Relaxed structures from a DFT study of interstitial H near the interface of SiO2 on Si(001) (model 2)

They can include metastable forms and reference structures, such as a clean host or a free molecule. Learned potentials proposed many of the starting structures, and made any amorphous part.

A periodic cell (H7O84Si167, net moment 1 μB), relaxed in r2SCAN:
258
Lattice="12.1738 0 0 0 12.1738 0 0.0833 -0.0539 29.9199" pbc="T T T"
H 12.12 8.158 0.059
Si 9.062 6.944 0.209
Si 7.027 10.746 0.537
O 7.843 7.935 0.643
Si 4.11 5.243 0.666
Si 0.934 0.406 0.814
O 8.592 5.581 0.946
H 3.522 1.232 1.113
Si 10.059 3.007 1.086
O 3.869 6.795 1.051
Si 11.157 7.746 1.095
O 2.045 11.42 1.137
Si 4.908 1.759 1.214
Si 0.022 4.096 1.212
Si 10.909 11.64 1.256
Si 7.313 8.835 1.93
O 2.996 9.098 1.873
Si 6.143 0.053 2.206
Si 8.731 4.582 2.237
Si 1.132 2.336 2.29
Si 4.738 3.754 2.37
Si 3.542 7.647 2.407
Si 2.516 10.559 2.445
Si 9.919 1.148 2.477
Si 12.048 6.058 2.469
Si 10.992 9.65 2.461
Si 6.739 4.262 3.541
Si 5.587 7.994 3.503
Si 7.925 0.659 3.627
Si 9.029 9.172 3.61
Si 4.352 11.493 3.611
Si 2.953 3.003 3.675
Si 1.796 6.674 3.696
Si 10.269 5.439 3.833
Si 0.642 10.212 3.818
Si 11.648 1.809 3.867
Si 6.13 6.12 4.897
Si 3.673 1.161 4.969
Si 7.311 2.466 4.999
Si 2.393 4.838 5.045
Si 9.639 7.339 5.045
Si 4.937 9.709 5.012
Si 8.481 10.982 4.996
Si 0.059 12.101 5.109
Si 10.974 3.635 5.173
Si 1.221 8.423 5.165
Si 5.479 1.829 6.346
Si 4.29 5.478 6.308
Si 1.895 0.557 6.416
Si 9.112 3.015 6.445
Si 7.856 6.696 6.405
Si 11.503 7.874 6.432
Si 3.101 9.09 6.401
Si 6.702 10.354 6.401
Si 10.341 11.509 6.353
Si 0.624 4.269 6.483
Si 6.07 0.007 7.728
Si 4.888 3.661 7.717
Si 3.678 7.27 7.746
Si 9.78 1.087 7.835
Si 1.277 2.408 7.763
Si 8.505 4.865 7.77
Si 12.146 6.082 7.818
Si 7.277 8.526 7.769
Si 10.933 9.723 7.766
Si 2.477 10.913 7.775
H 10.186 12.047 8.877
Si 7.86 0.586 9.129
Si 11.635 1.815 9.138
Si 3.08 3.041 9.122
Si 6.687 4.258 9.129
Si 1.832 6.717 9.124
Si 5.46 7.919 9.134
Si 9.102 9.132 9.121
Si 0.61 10.34 9.11
Si 4.281 11.567 9.126
Si 10.319 5.471 9.157
Si 3.67 1.203 10.499
Si 7.278 2.405 10.477
Si 10.945 3.618 10.475
Si 2.443 4.877 10.461
Si 6.097 6.105 10.48
Si 9.722 7.329 10.489
Si 1.219 8.542 10.505
Si 4.866 9.756 10.497
Si 8.506 10.952 10.496
Si 0.033 12.147 10.517
Si 9.118 2.96 11.818
Si 0.606 4.254 11.799
Si 4.273 5.483 11.822
Si 1.868 0.562 11.889
Si 5.481 1.791 11.879
Si 7.911 6.732 11.854
Si 11.542 7.942 11.855
Si 3.038 9.186 11.869
Si 6.689 10.36 11.856
Si 10.359 11.512 11.864
Si 1.25 2.44 13.146
Si 8.5 4.826 13.095
Si 12.122 6.075 13.136
Si 3.684 7.336 13.145
Si 9.711 1.135 13.216
Si 4.9 3.659 13.185
Si 7.347 8.595 13.23
Si 10.976 9.728 13.321
Si 6.033 12.123 13.273
Si 2.434 10.942 13.36
Si 1.8 6.739 14.386
Si 11.598 1.795 14.455
Si 3.079 3.038 14.509
Si 6.741 4.267 14.533
Si 10.27 5.427 14.469
Si 5.513 7.955 14.519
Si 7.87 0.516 14.605
Si 9.136 9.165 14.708
Si 0.596 10.347 14.769
Si 4.269 11.498 14.761
Si 2.539 4.982 15.699
Si 10.969 3.6 15.782
Si 6.35 6.199 15.823
Si 7.397 2.443 15.858
Si 9.401 7.112 15.877
Si 12.147 0.143 16.022
Si 3.664 1.281 15.969
Si 1.156 8.349 15.978
Si 4.86 9.566 16.124
Si 8.487 10.982 16.164
O 7.866 6.654 16.441
Si 0.607 4.482 16.957
Si 4.22 6.028 17.039
Si 11.485 7.287 17.136
Si 5.563 1.984 17.204
Si 9.35 2.602 17.191
Si 10.1 0.273 17.257
Si 1.792 0.905 17.349
Si 3.209 8.221 17.296
O 12.121 5.852 17.61
Si 6.749 9.95 17.551
O 5.308 3.324 18.093
H 2.158 11.947 18.238
O 6.03 0.841 18.253
Si 1.451 2.992 18.514
O 11.335 8.089 18.535
O 9.135 3.374 18.65
Si 4.259 4.394 18.708
O 2.999 8.53 18.902
O 2.88 3.599 19.044
Si 6.021 11.601 19.023
O 9.888 10.161 19.191
O 8.834 7.836 19.43
Si 7.279 8.382 19.356
Si 10.48 11.652 19.416
O 6.252 7.111 19.498
Si 10.238 8.641 19.561
O 4.526 11.372 19.619
O 0.461 2.907 19.796
O 12.052 11.667 19.869
O 4.867 4.929 20.108
Si 8.897 3.21 20.249
O 7.059 11.694 20.271
O 7.882 1.981 20.502
Si 2.938 8.33 20.51
H 7.058 9.193 20.575
O 9.641 0.073 20.671
Si 5.376 6.359 20.658
O 2.323 0.028 20.802
Si 8.11 0.472 21.035
O 10.303 2.883 20.972
O 8.239 4.504 20.975
O 4.071 7.267 21.001
O 1.44 7.91 20.95
O 10.968 8.656 20.993
Si 3.652 11.275 20.972
Si 11.888 2.736 21.209
O 3.244 9.739 21.223
Si 0.748 12.091 21.183
Si 12.195 7.898 21.73
O 0.155 1.292 21.784
O 11.718 6.358 21.799
O 6.309 5.999 21.942
O 4.555 11.734 22.223
O 0.132 3.836 22.298
Si 7.34 4.791 22.308
O 0.663 10.955 22.303
H 7.921 0.36 22.483
O 6.588 3.417 22.752
Si 12.017 5.275 22.947
O 0.115 8.61 23.194
O 8.253 5.226 23.58
Si 12.225 10.189 23.569
O 1.16 5.781 23.711
Si 4.596 0.013 23.768
O 4.962 1.579 23.759
O 10.715 10.738 23.788
O 10.823 5.293 24.018
Si 6.116 2.64 24.097
O 3.139 11.912 24.419
Si 9.43 4.785 24.611
O 5.708 11.395 24.618
O 9.55 3.17 24.72
O 7.333 1.843 24.826
O 8.206 10.642 24.763
O 0.966 10.479 24.882
O 3.246 5.216 25.009
O 5.62 6.35 24.962
O 6.327 8.877 24.951
Si 9.728 11.091 25.021
O 5.5 3.742 25.095
O 9.672 0.533 25.227
Si 1.661 5.4 25.184
Si 6.728 10.392 25.343
Si 8.838 1.91 25.436
Si 4.75 5.096 25.503
Si 2.39 10.971 25.492
O 0.983 3.975 25.604
Si 6.056 7.601 25.885
O 3.322 9.705 25.877
O 9.206 5.452 26.072
O 1.288 6.619 26.19
O 10.303 10.173 26.221
O 2.921 2.448 26.551
O 7.39 7.248 26.729
O 0.458 1.552 26.81
Si 1.386 2.906 26.762
O 4.863 7.906 26.933
O 2.154 11.747 26.887
O 8.772 2.228 27.017
O 6.673 10.54 26.974
O 4.727 5.16 27.12
H 3.634 2.648 27.169
Si 8.282 6.018 27.274
Si 3.736 8.996 27.283
O 12.021 8.499 27.491
Si 1.097 7.429 27.582
Si 11.128 9.87 27.566
Si 0.903 0.227 27.667
O 7.305 4.808 27.755
O 12.003 11.208 27.845
O 2.428 8.297 27.925
O 5.431 2.913 28.073
O 1.151 3.688 28.141
Si 5.771 4.505 28.151
O 5.504 0.292 28.261
O 4.419 10.054 28.316
Si 5.835 10.866 28.353
O 9.282 0.148 28.491
Si 8.875 1.717 28.53
O 9.158 6.572 28.525
O 0.926 6.276 28.725
O 10.005 9.781 28.758
Si 5.862 1.672 29.038
O 1.27 0.741 29.163
O 7.456 1.818 29.293
Si 1.314 4.785 29.294
O 9.877 2.645 29.395
O 5.496 5.117 29.612
Si 9.392 11.089 29.579
O 2.884 4.716 29.752

A periodic cell (H7O84Si167, charge +1), relaxed in r2SCAN:
258
Lattice="12.1738 0 0 0 12.1738 0 0.0833 -0.0539 29.9199" pbc="T T T"
H 12.132 8.182 0.05
Si 9.07 6.949 0.195
Si 7.025 10.744 0.521
Si 4.112 5.246 0.655
O 7.854 7.932 0.653
Si 0.934 0.403 0.805
O 8.606 5.578 0.922
H 3.523 1.216 1.106
Si 10.065 3.003 1.075
O 3.878 6.798 1.051
Si 11.167 7.752 1.077
O 2.043 11.418 1.137
Si 4.906 1.75 1.199
Si 0.029 4.09 1.201
Si 10.909 11.639 1.245
Si 7.314 8.842 1.923
O 2.983 9.094 1.882
Si 6.146 0.048 2.195
Si 8.735 4.582 2.214
Si 1.134 2.329 2.285
Si 4.732 3.745 2.351
Si 12.057 6.061 2.446
Si 3.544 7.645 2.403
Si 2.513 10.56 2.445
Si 9.923 1.146 2.47
Si 10.996 9.65 2.452
Si 6.735 4.252 3.508
Si 5.59 7.996 3.495
Si 7.928 0.657 3.616
Si 9.033 9.181 3.603
Si 4.356 11.492 3.603
Si 2.958 2.996 3.668
Si 1.8 6.662 3.687
Si 10.278 5.447 3.803
Si 0.634 10.218 3.819
Si 11.648 1.808 3.862
Si 6.116 6.101 4.861
Si 3.677 1.156 4.966
Si 7.307 2.467 4.977
Si 2.394 4.83 5.04
Si 9.64 7.34 5.02
Si 4.938 9.709 5.006
Si 8.491 10.988 4.995
Si 10.975 3.65 5.148
Si 1.235 8.421 5.148
Si 0.052 12.105 5.119
Si 5.487 1.824 6.341
Si 4.291 5.472 6.299
Si 1.896 0.559 6.412
Si 9.112 3.022 6.41
Si 7.853 6.653 6.354
Si 11.513 7.861 6.403
Si 3.106 9.088 6.399
Si 6.711 10.36 6.389
Si 10.327 11.544 6.382
Si 0.621 4.261 6.475
Si 6.083 0.002 7.735
Si 4.879 3.653 7.711
Si 3.683 7.266 7.742
Si 7.235 8.473 7.695
Si 10.994 9.738 7.732
Si 9.753 1.192 7.756
Si 1.256 2.394 7.766
Si 8.5 4.854 7.756
Si 12.153 6.078 7.811
Si 2.486 10.916 7.768
Si 9.206 8.817 8.901
Si 7.898 0.653 9.085
Si 11.594 1.771 9.116
Si 3.068 3.038 9.116
Si 6.679 4.263 9.12
Si 10.336 5.412 9.14
Si 1.838 6.707 9.121
Si 5.464 7.914 9.14
Si 0.637 10.323 9.126
Si 4.284 11.578 9.125
H 8.573 9.914 9.861
Si 3.663 1.209 10.499
Si 7.273 2.427 10.486
Si 10.954 3.575 10.475
Si 2.442 4.87 10.461
Si 6.092 6.1 10.482
Si 9.757 7.235 10.517
Si 1.238 8.525 10.511
Si 4.868 9.767 10.49
Si 0.034 12.134 10.507
Si 8.432 11.244 10.72
Si 9.116 2.971 11.826
Si 0.604 4.249 11.797
Si 4.267 5.486 11.826
Si 1.861 0.568 11.888
Si 5.471 1.804 11.883
Si 7.899 6.734 11.858
Si 11.56 7.94 11.862
Si 3.048 9.188 11.878
Si 6.626 10.392 11.926
Si 10.415 11.527 11.927
Si 8.499 4.835 13.108
Si 12.124 6.068 13.143
Si 9.706 1.162 13.248
Si 1.248 2.444 13.153
Si 4.895 3.667 13.193
Si 3.688 7.337 13.151
Si 7.359 8.605 13.241
Si 5.997 -0.009 13.324
Si 10.976 9.707 13.349
Si 2.428 10.947 13.362
Si 1.802 6.741 14.39
Si 11.604 1.806 14.478
Si 3.076 3.041 14.519
Si 6.737 4.273 14.54
Si 10.271 5.433 14.48
Si 5.515 7.961 14.524
Si 7.863 0.524 14.629
Si 9.132 9.17 14.733
Si 0.598 10.348 14.782
Si 4.241 11.509 14.793
Si 2.537 4.986 15.708
Si 10.967 3.609 15.799
Si 6.349 6.204 15.833
Si 7.395 2.456 15.872
Si 9.401 7.112 15.892
Si 12.14 0.144 16.038
Si 3.65 1.293 15.993
Si 1.158 8.348 15.984
Si 4.859 9.57 16.134
Si 8.48 10.988 16.185
O 7.866 6.652 16.447
Si 0.607 4.49 16.973
Si 4.219 6.029 17.049
Si 11.486 7.295 17.147
Si 5.561 1.991 17.217
Si 9.347 2.61 17.207
Si 10.094 0.278 17.275
Si 3.21 8.222 17.305
Si 1.78 0.909 17.369
O 12.122 5.862 17.62
Si 6.743 9.951 17.566
O 5.31 3.329 18.106
O 6.04 0.84 18.248
H 2.153 11.945 18.246
Si 1.445 2.996 18.532
O 11.334 8.113 18.532
O 9.135 3.384 18.659
Si 4.258 4.396 18.723
O 3.001 8.536 18.904
O 2.879 3.599 19.048
Si 6.017 11.607 19.034
O 9.873 10.166 19.201
O 8.835 7.831 19.42
Si 7.281 8.377 19.366
Si 10.471 11.653 19.435
O 6.247 7.114 19.502
Si 10.234 8.646 19.567
O 4.517 11.389 19.616
O 0.451 2.913 19.806
O 12.044 11.669 19.874
O 4.859 4.937 20.12
Si 8.891 3.216 20.259
O 7.054 11.697 20.279
O 7.876 1.985 20.499
Si 2.936 8.34 20.516
H 7.07 9.194 20.583
O 9.633 0.078 20.686
Si 5.372 6.367 20.67
O 2.315 0.037 20.8
O 1.436 7.922 20.945
Si 8.101 0.481 21.047
O 10.296 2.884 20.981
O 8.233 4.511 20.978
O 4.068 7.276 21.006
O 10.964 8.655 20.995
Si 3.647 11.288 20.974
Si 11.88 2.737 21.223
O 3.245 9.75 21.222
Si 0.743 12.092 21.19
Si 12.194 7.899 21.732
O 0.146 1.291 21.791
O 11.724 6.357 21.793
O 6.308 6.009 21.948
O 4.553 11.749 22.22
O 0.129 3.835 22.308
Si 7.337 4.797 22.315
O 0.666 10.951 22.303
H 7.907 0.374 22.494
O 6.581 3.423 22.752
Si 12.018 5.279 22.948
O 0.113 8.609 23.195
O 8.252 5.229 23.584
Si 12.224 10.188 23.571
O 1.164 5.785 23.709
Si 4.593 0.02 23.768
O 4.958 1.586 23.765
O 10.714 10.739 23.784
O 10.823 5.303 24.016
Si 6.116 2.644 24.098
O 3.136 11.911 24.415
Si 9.433 4.788 24.61
O 5.707 11.399 24.613
O 9.556 3.173 24.717
O 7.338 1.845 24.818
O 8.206 10.645 24.756
O 6.324 8.88 24.94
O 0.962 10.478 24.883
O 3.247 5.207 25.008
O 5.615 6.353 24.954
Si 9.727 11.094 25.016
O 5.51 3.745 25.102
O 9.675 0.535 25.224
Si 1.663 5.397 25.18
Si 6.727 10.393 25.332
Si 8.841 1.912 25.428
Si 4.753 5.099 25.501
Si 2.389 10.97 25.489
O 0.982 3.971 25.595
Si 6.056 7.604 25.875
O 3.32 9.703 25.872
O 9.212 5.452 26.072
O 1.291 6.613 26.189
O 10.301 10.176 26.218
O 2.921 2.44 26.541
O 7.39 7.251 26.716
O 0.457 1.55 26.807
Si 1.388 2.902 26.75
O 4.867 7.909 26.929
O 2.155 11.744 26.886
O 8.77 2.229 27.011
O 6.673 10.538 26.966
O 4.732 5.167 27.119
H 3.636 2.646 27.152
Si 8.285 6.025 27.265
Si 3.735 8.994 27.277
O 12.022 8.499 27.485
Si 1.097 7.428 27.576
Si 11.13 9.869 27.558
Si 0.903 0.226 27.661
O 7.312 4.816 27.758
O 12.003 11.207 27.847
O 2.43 8.292 27.924
O 5.438 2.918 28.068
O 1.159 3.686 28.131
Si 5.778 4.511 28.145
O 5.507 0.293 28.25
O 4.416 10.055 28.311
Si 5.83 10.866 28.337
O 9.282 0.145 28.483
Si 8.877 1.714 28.521
O 9.162 6.59 28.512
O 0.919 6.277 28.724
O 10.008 9.776 28.755
Si 5.867 1.673 29.024
O 1.271 0.741 29.159
O 7.46 1.814 29.291
Si 1.316 4.785 29.279
O 9.882 2.637 29.389
O 5.501 5.117 29.61
Si 9.393 11.086 29.567
O 2.883 4.723 29.748

A periodic cell (H7O84Si167, charge +1), relaxed in r2SCAN:
258
Lattice="12.1738 0 0 0 12.1738 0 0.0833 -0.0539 29.9199" pbc="T T T"
H 12.144 8.175 0.054
Si 9.077 6.949 0.193
Si 7.028 10.744 0.522
Si 4.102 5.235 0.648
O 7.861 7.936 0.643
Si 0.936 0.403 0.804
O 8.609 5.581 0.926
O 3.837 6.784 1.034
H 3.528 1.226 1.116
Si 10.066 3.006 1.078
Si 11.173 7.75 1.077
O 2.047 11.418 1.13
Si 4.913 1.756 1.207
Si 0.029 4.093 1.208
Si 10.911 11.639 1.246
Si 7.318 8.837 1.918
O 2.995 9.093 1.873
Si 6.149 0.048 2.196
Si 8.737 4.586 2.218
Si 1.134 2.33 2.288
Si 4.735 3.754 2.358
Si 3.535 7.636 2.391
Si 10.998 9.648 2.449
Si 2.519 10.557 2.436
Si 9.926 1.146 2.47
Si 12.055 6.062 2.454
Si 6.738 4.267 3.518
Si 5.588 7.975 3.475
Si 7.932 0.653 3.617
Si 9.036 9.175 3.6
Si 4.358 11.491 3.6
Si 2.958 2.999 3.67
Si 1.796 6.669 3.695
Si 10.274 5.452 3.812
Si 0.643 10.21 3.808
Si 11.648 1.809 3.865
Si 6.128 6.114 4.884
Si 3.68 1.157 4.966
Si 7.31 2.47 4.969
Si 2.392 4.831 5.043
Si 9.639 7.343 5.035
Si 4.925 9.684 4.977
Si 8.496 10.982 4.991
Si 0.068 12.097 5.103
Si 10.974 3.652 5.152
Si 1.222 8.423 5.158
Si 5.496 1.83 6.336
Si 4.291 5.474 6.301
Si 6.701 10.307 6.35
Si 1.9 0.557 6.411
Si 9.102 3.035 6.411
Si 7.856 6.692 6.392
Si 11.502 7.878 6.423
Si 3.103 9.085 6.393
Si 10.357 11.509 6.364
Si 0.618 4.267 6.481
Si 9.802 1.19 7.704
Si 4.873 3.652 7.717
Si 3.676 7.266 7.74
Si 6.056 12.124 7.665
Si 1.254 2.395 7.763
Si 8.509 4.872 7.765
Si 12.147 6.086 7.813
Si 7.277 8.516 7.761
Si 10.947 9.718 7.775
Si 2.487 10.915 7.768
Si 8.022 0.286 8.891
Si 11.6 1.769 9.125
Si 3.06 3.046 9.118
Si 6.657 4.342 9.114
Si 1.831 6.716 9.122
Si 5.45 7.943 9.125
Si 9.118 9.09 9.113
Si 0.627 10.326 9.112
Si 4.291 11.572 9.126
Si 10.325 5.461 9.152
H 7.385 1.545 9.612
Si 3.662 1.214 10.487
Si 10.956 3.602 10.454
Si 2.436 4.88 10.462
Si 6.077 6.157 10.498
Si 9.731 7.305 10.5
Si 1.224 8.533 10.511
Si 4.858 9.765 10.498
Si 8.546 10.884 10.533
Si 0.033 12.125 10.513
Si 7.189 2.683 10.695
Si 0.601 4.251 11.799
Si 4.258 5.496 11.83
Si 1.863 0.566 11.885
Si 5.418 1.8 11.939
Si 9.172 2.975 11.863
Si 7.909 6.745 11.863
Si 11.546 7.939 11.862
Si 3.035 9.19 11.877
Si 6.677 10.37 11.857
Si 10.383 11.504 11.885
Si 1.245 2.441 13.149
Si 8.494 4.846 13.121
Si 12.119 6.072 13.14
Si 9.711 1.12 13.238
Si 4.872 3.691 13.224
Si 3.679 7.345 13.158
Si 7.349 8.608 13.241
Si 10.98 9.717 13.339
Si 6.035 12.126 13.292
Si 2.427 10.945 13.363
Si 1.794 6.741 14.394
Si 11.6 1.793 14.467
Si 3.056 3.045 14.535
Si 10.274 5.435 14.488
Si 5.512 7.963 14.526
Si 7.868 0.517 14.625
Si 6.735 4.272 14.552
Si 9.134 9.172 14.723
Si 0.596 10.348 14.783
Si 4.26 11.5 14.769
Si 2.529 4.992 15.718
Si 10.967 3.6 15.791
Si 6.346 6.209 15.837
Si 7.397 2.447 15.87
Si 9.397 7.12 15.893
Si 12.143 0.142 16.037
Si 3.66 1.282 15.98
Si 1.154 8.349 15.989
Si 4.859 9.57 16.134
Si 8.485 10.983 16.184
O 7.863 6.658 16.449
Si 0.6 4.485 16.974
Si 4.217 6.033 17.052
Si 5.561 1.987 17.213
Si 9.35 2.604 17.204
Si 11.481 7.292 17.151
Si 10.097 0.275 17.274
Si 3.208 8.226 17.307
Si 1.79 0.902 17.361
O 12.105 5.852 17.621
Si 6.745 9.951 17.564
O 5.308 3.331 18.092
H 2.156 11.939 18.242
O 6.032 0.842 18.254
Si 1.449 2.989 18.527
O 11.333 8.103 18.54
O 9.137 3.382 18.654
Si 4.259 4.395 18.72
O 2.999 8.537 18.907
O 2.88 3.597 19.045
Si 6.017 11.606 19.034
O 9.878 10.164 19.199
O 8.833 7.833 19.427
Si 7.279 8.377 19.367
Si 10.475 11.65 19.435
O 6.248 7.111 19.5
Si 10.234 8.644 19.572
O 4.519 11.379 19.618
O 0.457 2.897 19.802
O 12.048 11.667 19.874
O 4.865 4.93 20.116
Si 8.895 3.213 20.255
O 7.056 11.695 20.277
O 7.88 1.983 20.495
Si 2.937 8.336 20.518
H 7.061 9.194 20.582
O 9.635 0.074 20.686
Si 5.374 6.362 20.668
O 2.318 0.031 20.8
O 1.437 7.92 20.948
Si 8.103 0.479 21.045
O 10.301 2.881 20.975
O 8.237 4.508 20.976
O 4.067 7.269 21.002
O 10.965 8.657 21
Si 3.649 11.282 20.977
Si 11.884 2.732 21.219
O 3.249 9.744 21.227
Si 0.746 12.088 21.191
Si 12.195 7.899 21.736
O 0.149 1.288 21.793
O 11.723 6.357 21.795
O 6.31 6.003 21.946
O 4.555 11.747 22.22
O 0.135 3.835 22.299
Si 7.34 4.793 22.313
O 0.667 10.948 22.304
H 7.909 0.373 22.492
O 6.587 3.419 22.752
Si 12.021 5.276 22.946
O 0.115 8.607 23.199
O 8.256 5.227 23.582
Si 12.227 10.186 23.573
O 1.166 5.782 23.708
Si 4.596 0.018 23.769
O 4.961 1.585 23.765
O 10.718 10.738 23.787
O 10.826 5.295 24.015
Si 6.119 2.642 24.099
O 3.139 11.911 24.417
Si 9.435 4.784 24.608
O 5.711 11.398 24.613
O 9.556 3.169 24.716
O 7.338 1.841 24.821
O 8.209 10.643 24.76
O 6.327 8.879 24.944
O 0.967 10.478 24.885
O 3.249 5.204 25.01
O 5.617 6.353 24.955
Si 9.73 11.091 25.02
O 5.512 3.744 25.101
O 9.676 0.533 25.228
Si 1.664 5.393 25.18
Si 6.729 10.393 25.335
Si 8.842 1.909 25.431
Si 4.755 5.097 25.501
Si 2.393 10.97 25.49
O 0.983 3.967 25.593
Si 6.058 7.603 25.878
O 3.325 9.703 25.874
O 9.213 5.449 26.07
O 1.291 6.607 26.191
O 10.306 10.172 26.22
O 2.916 2.446 26.56
O 7.394 7.248 26.718
O 0.454 1.543 26.802
Si 1.378 2.9 26.753
O 4.871 7.908 26.933
O 2.158 11.744 26.888
O 8.773 2.23 27.014
O 6.674 10.541 26.968
O 4.736 5.165 27.12
H 3.625 2.653 27.178
Si 8.289 6.022 27.265
Si 3.738 8.993 27.279
O 12.024 8.492 27.489
Si 1.101 7.424 27.578
Si 11.133 9.864 27.561
Si 0.905 0.223 27.661
O 7.316 4.815 27.763
O 2.433 8.292 27.922
O 12.008 11.201 27.85
O 5.441 2.918 28.074
O 1.124 3.683 28.132
Si 5.781 4.511 28.147
O 5.505 0.294 28.258
O 4.418 10.054 28.314
Si 5.831 10.867 28.34
O 9.288 0.145 28.484
Si 8.88 1.714 28.523
O 9.17 6.585 28.511
O 0.931 6.274 28.729
O 10.01 9.775 28.756
Si 5.87 1.673 29.03
O 1.27 0.743 29.159
O 7.464 1.81 29.294
Si 1.314 4.777 29.28
O 9.884 2.638 29.392
O 5.499 5.119 29.612
Si 9.396 11.085 29.568
O 2.886 4.689 29.732
